Relaxed structures from a DFT study of cyclo[CH(CH2CH3)CH2CH2CH2CH2] adsorbed on Rh(211)

They can include metastable forms and reference structures, such as a clean host or a free molecule. Learned potentials proposed many of the starting structures, and made any amorphous part.

A slab (C7H14Rh72), relaxed in rev-vdW-DF2 with the first 36 atoms held:
93
Lattice="10.4379 0 0 -2.0876 10.227 0 0 0 27.5" pbc="T T F"
Rh 9.394 0.852 6
Rh 7.307 2.557 6
Rh 5.219 4.261 6
Rh 3.131 5.966 6
Rh 1.044 7.67 6
Rh -1.044 9.375 6
Rh 3.479 0 6.778
Rh 1.392 1.704 6.778
Rh -0.696 3.409 6.778
Rh 7.654 5.114 6.778
Rh 5.567 6.818 6.778
Rh 3.479 8.523 6.778
Rh 5.915 0.852 7.556
Rh 3.827 2.557 7.556
Rh 1.74 4.261 7.556
Rh -0.348 5.966 7.556
Rh 8.002 7.67 7.556
Rh 5.915 9.375 7.556
Rh 0 0 8.334
Rh 8.35 1.704 8.334
Rh 6.263 3.409 8.334
Rh 4.175 5.114 8.334
Rh 2.088 6.818 8.334
Rh 0 8.523 8.334
Rh 2.436 0.852 9.112
Rh 0.348 2.557 9.112
Rh 8.698 4.261 9.112
Rh 6.611 5.966 9.112
Rh 4.523 7.67 9.112
Rh 2.436 9.375 9.112
Rh 6.959 0 9.89
Rh 4.871 1.704 9.89
Rh 2.783 3.409 9.89
Rh 0.696 5.114 9.89
Rh -1.392 6.818 9.89
Rh 6.959 8.523 9.89
Rh 9.385 0.837 10.653
Rh 7.295 2.543 10.65
Rh 5.205 4.249 10.652
Rh 3.118 5.953 10.656
Rh 1.032 7.656 10.658
Rh -1.054 9.36 10.656
Rh 1.373 1.68 11.395
Rh 9.722 3.386 11.399
Rh 7.635 5.089 11.396
Rh 5.547 6.794 11.395
Rh 3.458 8.498 11.395
Rh 1.373 10.202 11.395
Rh 5.912 0.849 12.179
Rh 3.825 2.553 12.178
Rh 1.735 4.261 12.179
Rh -0.35 5.961 12.181
Rh 8.001 7.667 12.176
Rh 5.911 9.373 12.177
Rh 8.348 1.699 13.016
Rh 6.256 3.406 13.015
Rh 4.169 5.114 13.035
Rh 2.085 6.818 13.043
Rh 0.001 8.521 13.043
Rh -2.087 10.222 13.04
Rh 2.432 0.84 13.693
Rh 0.344 2.54 13.698
Rh 8.682 4.251 13.706
Rh 6.598 5.958 13.699
Rh 4.514 7.664 13.693
Rh 2.43 9.368 13.696
Rh 4.843 1.673 14.425
Rh 2.755 3.363 14.413
Rh 0.664 5.068 14.427
Rh 9.009 6.784 14.414
Rh 6.925 8.481 14.413
Rh 4.847 10.189 14.423
H 7.939 3.63 15.686
H 5.903 5.231 15.945
H -0.07 2.048 15.953
H 8.135 1.239 16.143
H 5.778 2.705 16.295
H 0.112 4.278 16.508
C 7.782 3.326 16.765
C 8.427 1.952 16.948
C 5.675 4.773 16.931
C 9.94 2.222 16.969
C 6.286 3.382 17.032
H 4.578 4.745 17.018
C -0.342 3.713 17.363
H 8.563 5.305 17.368
H 0.046 1.541 17.639
C 8.672 4.238 17.618
H 6.067 5.449 17.705
H 8.087 1.513 17.904
H 6.078 2.942 18.026
H 0.333 3.869 18.216
H 8.401 4.115 18.683

A slab (C7H14Rh72), relaxed in rev-vdW-DF2 with the first 36 atoms held:
93
Lattice="10.4379 0 0 -2.0876 10.227 0 0 0 27.5" pbc="T T F"
Rh 9.394 0.852 6
Rh 7.307 2.557 6
Rh 5.219 4.261 6
Rh 3.131 5.966 6
Rh 1.044 7.67 6
Rh -1.044 9.375 6
Rh 3.479 0 6.778
Rh 1.392 1.704 6.778
Rh -0.696 3.409 6.778
Rh 7.654 5.114 6.778
Rh 5.567 6.818 6.778
Rh 3.479 8.523 6.778
Rh 5.915 0.852 7.556
Rh 3.827 2.557 7.556
Rh 1.74 4.261 7.556
Rh -0.348 5.966 7.556
Rh 8.002 7.67 7.556
Rh 5.915 9.375 7.556
Rh 0 0 8.334
Rh 8.35 1.704 8.334
Rh 6.263 3.409 8.334
Rh 4.175 5.114 8.334
Rh 2.088 6.818 8.334
Rh 0 8.523 8.334
Rh 2.436 0.852 9.112
Rh 0.348 2.557 9.112
Rh 8.698 4.261 9.112
Rh 6.611 5.966 9.112
Rh 4.523 7.67 9.112
Rh 2.436 9.375 9.112
Rh 6.959 0 9.89
Rh 4.871 1.704 9.89
Rh 2.783 3.409 9.89
Rh 0.696 5.114 9.89
Rh -1.392 6.818 9.89
Rh 6.959 8.523 9.89
Rh 9.381 0.838 10.658
Rh 7.295 2.543 10.657
Rh 5.209 4.247 10.657
Rh 3.122 5.95 10.654
Rh 1.032 7.655 10.653
Rh -1.057 9.361 10.655
Rh 1.373 1.683 11.393
Rh 9.722 3.385 11.396
Rh 7.634 5.09 11.397
Rh 5.548 6.793 11.396
Rh 3.461 8.498 11.396
Rh 1.374 10.204 11.395
Rh 5.916 0.848 12.176
Rh 3.826 2.556 12.176
Rh 1.735 4.261 12.178
Rh -0.356 5.965 12.183
Rh 7.995 7.668 12.188
Rh 5.922 9.364 12.19
Rh 0.006 0.004 13.035
Rh 8.352 1.701 13.044
Rh 6.262 3.406 13.043
Rh 4.173 5.111 13.045
Rh 2.088 6.816 13.027
Rh -0.001 8.525 13.027
Rh 2.429 0.843 13.694
Rh 0.342 2.547 13.694
Rh 8.693 4.244 13.694
Rh 6.601 5.952 13.694
Rh 4.508 7.66 13.693
Rh 2.423 9.362 13.7
Rh 4.835 1.662 14.413
Rh 2.75 3.36 14.415
Rh 0.679 5.072 14.42
Rh 9.026 6.771 14.411
Rh 6.922 8.497 14.437
Rh 4.822 10.189 14.409
H 1.825 8.441 15.927
H -0.345 9.37 16.154
H 1.22 6.195 16.288
H -1.218 7.129 16.359
H 6.808 8.046 16.423
H 7.65 9.625 16.827
C 1.407 8.272 16.942
C -0.035 8.827 17.062
C 7.202 8.712 17.247
C 1.31 6.766 17.253
C -0.933 7.61 17.355
H 2.088 8.778 17.643
H 2.195 6.359 17.762
H 6.309 9.002 17.82
H -0.112 9.537 17.904
H -0.389 5.585 18.045
C 0.006 6.613 18.038
C 8.199 7.904 18.078
H 7.729 6.958 18.394
H 8.437 8.465 19.001
H 0.155 6.926 19.089

A slab (C7H14Rh72), relaxed in rev-vdW-DF2 with the first 36 atoms held:
93
Lattice="10.4379 0 0 -2.0876 10.227 0 0 0 27.5" pbc="T T F"
Rh 9.394 0.852 6
Rh 7.307 2.557 6
Rh 5.219 4.261 6
Rh 3.131 5.966 6
Rh 1.044 7.67 6
Rh -1.044 9.375 6
Rh 3.479 0 6.778
Rh 1.392 1.704 6.778
Rh -0.696 3.409 6.778
Rh 7.654 5.114 6.778
Rh 5.567 6.818 6.778
Rh 3.479 8.523 6.778
Rh 5.915 0.852 7.556
Rh 3.827 2.557 7.556
Rh 1.74 4.261 7.556
Rh -0.348 5.966 7.556
Rh 8.002 7.67 7.556
Rh 5.915 9.375 7.556
Rh 0 0 8.334
Rh 8.35 1.704 8.334
Rh 6.263 3.409 8.334
Rh 4.175 5.114 8.334
Rh 2.088 6.818 8.334
Rh 0 8.523 8.334
Rh 2.436 0.852 9.112
Rh 0.348 2.557 9.112
Rh 8.698 4.261 9.112
Rh 6.611 5.966 9.112
Rh 4.523 7.67 9.112
Rh 2.436 9.375 9.112
Rh 6.959 0 9.89
Rh 4.871 1.704 9.89
Rh 2.783 3.409 9.89
Rh 0.696 5.114 9.89
Rh -1.392 6.818 9.89
Rh 6.959 8.523 9.89
Rh 9.381 0.839 10.652
Rh 7.294 2.544 10.655
Rh 5.206 4.248 10.656
Rh 3.12 5.952 10.657
Rh 1.034 7.656 10.655
Rh -1.053 9.36 10.653
Rh 1.371 1.681 11.399
Rh 9.721 3.385 11.397
Rh 7.634 5.089 11.394
Rh 5.546 6.793 11.394
Rh 3.461 8.498 11.396
Rh 1.372 10.203 11.395
Rh 5.912 0.849 12.177
Rh 3.823 2.554 12.178
Rh 1.737 4.257 12.178
Rh -0.35 5.963 12.175
Rh 7.999 7.668 12.175
Rh 5.914 9.369 12.181
Rh 8.343 1.701 13.03
Rh 6.256 3.407 13.037
Rh 4.173 5.113 13.043
Rh 2.088 6.817 13.042
Rh 0 8.518 13.039
Rh 8.347 10.224 13.015
Rh 2.429 0.837 13.7
Rh 0.336 2.546 13.706
Rh 8.684 4.253 13.697
Rh 6.601 5.96 13.692
Rh 4.517 7.662 13.695
Rh 2.428 9.364 13.694
Rh 4.84 1.66 14.415
Rh 2.755 3.367 14.419
Rh 0.663 5.08 14.415
Rh 9.015 6.775 14.409
Rh 6.933 8.49 14.425
Rh 4.834 10.187 14.416
H -0.253 2.069 15.747
H 1.675 0.117 15.896
H 8.076 3.581 15.899
H 8.002 9.284 16.137
H 8.454 0.689 16.711
H 1.942 2.324 16.817
C -0.244 2.038 16.879
C 1.331 0.205 16.953
C 8.219 3.656 16.999
H -0.12 4.182 16.974
C 8.261 9.834 17.084
C 9.389 0.798 17.29
C 1.182 1.688 17.311
H 7.904 4.666 17.298
C 9.67 3.376 17.379
H 7.526 2.929 17.452
H -0.007 9.906 17.561
H 8.183 9.089 17.889
H 9.104 0.888 18.355
H 1.279 1.844 18.401
H -0.654 3.413 18.479

A slab (C7H14Rh72), relaxed in rev-vdW-DF2 with the first 36 atoms held:
93
Lattice="10.4379 0 0 -2.0876 10.227 0 0 0 27.5" pbc="T T F"
Rh 9.394 0.852 6
Rh 7.307 2.557 6
Rh 5.219 4.261 6
Rh 3.131 5.966 6
Rh 1.044 7.67 6
Rh -1.044 9.375 6
Rh 3.479 0 6.778
Rh 1.392 1.704 6.778
Rh -0.696 3.409 6.778
Rh 7.654 5.114 6.778
Rh 5.567 6.818 6.778
Rh 3.479 8.523 6.778
Rh 5.915 0.852 7.556
Rh 3.827 2.557 7.556
Rh 1.74 4.261 7.556
Rh -0.348 5.966 7.556
Rh 8.002 7.67 7.556
Rh 5.915 9.375 7.556
Rh 0 0 8.334
Rh 8.35 1.704 8.334
Rh 6.263 3.409 8.334
Rh 4.175 5.114 8.334
Rh 2.088 6.818 8.334
Rh 0 8.523 8.334
Rh 2.436 0.852 9.112
Rh 0.348 2.557 9.112
Rh 8.698 4.261 9.112
Rh 6.611 5.966 9.112
Rh 4.523 7.67 9.112
Rh 2.436 9.375 9.112
Rh 6.959 0 9.89
Rh 4.871 1.704 9.89
Rh 2.783 3.409 9.89
Rh 0.696 5.114 9.89
Rh -1.392 6.818 9.89
Rh 6.959 8.523 9.89
Rh 9.384 0.838 10.656
Rh 7.297 2.542 10.655
Rh 5.208 4.247 10.653
Rh 3.118 5.953 10.654
Rh 1.032 7.657 10.656
Rh -1.055 9.361 10.657
Rh 1.372 1.679 11.396
Rh 9.723 3.385 11.397
Rh 7.636 5.09 11.396
Rh 5.547 6.794 11.395
Rh 3.459 8.5 11.395
Rh 1.371 10.203 11.397
Rh 5.906 0.852 12.181
Rh 3.823 2.552 12.18
Rh 1.742 4.253 12.181
Rh -0.349 5.963 12.176
Rh 8 7.669 12.176
Rh 5.913 9.374 12.176
Rh 8.349 1.701 13.04
Rh 6.261 3.408 13.025
Rh 4.176 5.114 13.025
Rh 2.087 6.816 13.043
Rh -0.001 8.521 13.042
Rh 8.349 10.225 13.044
Rh 2.427 0.845 13.696
Rh 0.341 2.545 13.694
Rh 8.689 4.249 13.701
Rh 6.602 5.958 13.701
Rh 4.516 7.659 13.695
Rh 2.427 9.36 13.694
Rh 4.854 1.663 14.419
Rh 2.751 3.388 14.427
Rh 0.655 5.074 14.41
Rh 9.015 6.78 14.413
Rh 6.923 8.482 14.415
Rh 4.839 10.177 14.413
H 6.059 4.961 15.85
H 7.935 3.625 15.912
H 3.726 4.212 16.044
H 5.208 2.311 16.317
H 4.186 6.565 16.676
C 7.55 3.788 16.944
C 6.35 4.763 16.909
H 2.473 6.196 16.945
H 7.432 1.577 17.008
C 3.79 4.473 17.146
C 3.494 5.961 17.285
C 5.497 2.56 17.385
H 6.574 5.741 17.356
C 7.015 2.458 17.523
H 8.397 4.181 17.525
C 5.178 4.041 17.607
H 3.018 3.872 17.656
H 4.928 1.87 18.025
H 3.588 6.285 18.334
H 7.28 2.367 18.59
H 5.245 4.233 18.699

A slab (C7H14Rh72), relaxed in rev-vdW-DF2 with the first 36 atoms held:
93
Lattice="10.4379 0 0 -2.0876 10.227 0 0 0 27.5" pbc="T T F"
Rh 9.394 0.852 6
Rh 7.307 2.557 6
Rh 5.219 4.261 6
Rh 3.131 5.966 6
Rh 1.044 7.67 6
Rh -1.044 9.375 6
Rh 3.479 0 6.778
Rh 1.392 1.704 6.778
Rh -0.696 3.409 6.778
Rh 7.654 5.114 6.778
Rh 5.567 6.818 6.778
Rh 3.479 8.523 6.778
Rh 5.915 0.852 7.556
Rh 3.827 2.557 7.556
Rh 1.74 4.261 7.556
Rh -0.348 5.966 7.556
Rh 8.002 7.67 7.556
Rh 5.915 9.375 7.556
Rh 0 0 8.334
Rh 8.35 1.704 8.334
Rh 6.263 3.409 8.334
Rh 4.175 5.114 8.334
Rh 2.088 6.818 8.334
Rh 0 8.523 8.334
Rh 2.436 0.852 9.112
Rh 0.348 2.557 9.112
Rh 8.698 4.261 9.112
Rh 6.611 5.966 9.112
Rh 4.523 7.67 9.112
Rh 2.436 9.375 9.112
Rh 6.959 0 9.89
Rh 4.871 1.704 9.89
Rh 2.783 3.409 9.89
Rh 0.696 5.114 9.89
Rh -1.392 6.818 9.89
Rh 6.959 8.523 9.89
Rh 9.382 0.839 10.655
Rh 7.295 2.543 10.656
Rh 5.208 4.247 10.657
Rh 3.121 5.951 10.656
Rh 1.033 7.656 10.655
Rh -1.056 9.362 10.655
Rh 1.374 1.679 11.396
Rh 9.721 3.385 11.392
Rh 7.635 5.089 11.394
Rh 5.548 6.794 11.393
Rh 3.457 8.5 11.397
Rh 1.372 10.203 11.396
Rh 5.912 0.853 12.178
Rh 3.827 2.554 12.184
Rh 1.74 4.255 12.181
Rh -0.349 5.961 12.176
Rh 8.001 7.666 12.176
Rh 5.911 9.373 12.175
Rh 8.345 1.704 13.042
Rh 6.261 3.409 13.04
Rh 4.179 5.114 13.039
Rh 2.088 6.811 13.037
Rh -0.005 8.515 13.029
Rh 8.342 10.224 13.036
Rh 2.418 0.837 13.696
Rh 0.331 2.55 13.69
Rh 8.688 4.252 13.695
Rh 6.603 5.956 13.694
Rh 4.518 7.657 13.693
Rh 2.43 9.356 13.701
Rh 4.843 1.654 14.421
Rh 2.742 3.375 14.419
Rh 0.657 5.071 14.414
Rh 9.009 6.78 14.416
Rh 6.923 8.478 14.413
Rh 4.847 10.177 14.412
H 1.773 0.171 15.786
H 1.881 9.126 15.926
H 4.276 1.258 16.456
H 2.721 2.982 16.498
H 0.019 7.59 16.581
H 0.523 2.069 16.727
H 1.588 6.774 16.758
C 1.637 0.172 16.9
C 1.682 8.934 17.012
H -1.223 9.644 17.11
C 0.968 7.596 17.152
C 3.715 1.254 17.434
C 1.268 1.578 17.374
C 2.613 2.335 17.413
H 2.678 8.885 17.486
C 0.904 10.126 17.562
H 4.479 1.415 18.208
H 0.728 7.372 18.204
H 2.684 3.038 18.256
H 0.837 1.524 18.388
H 0.718 9.944 18.642
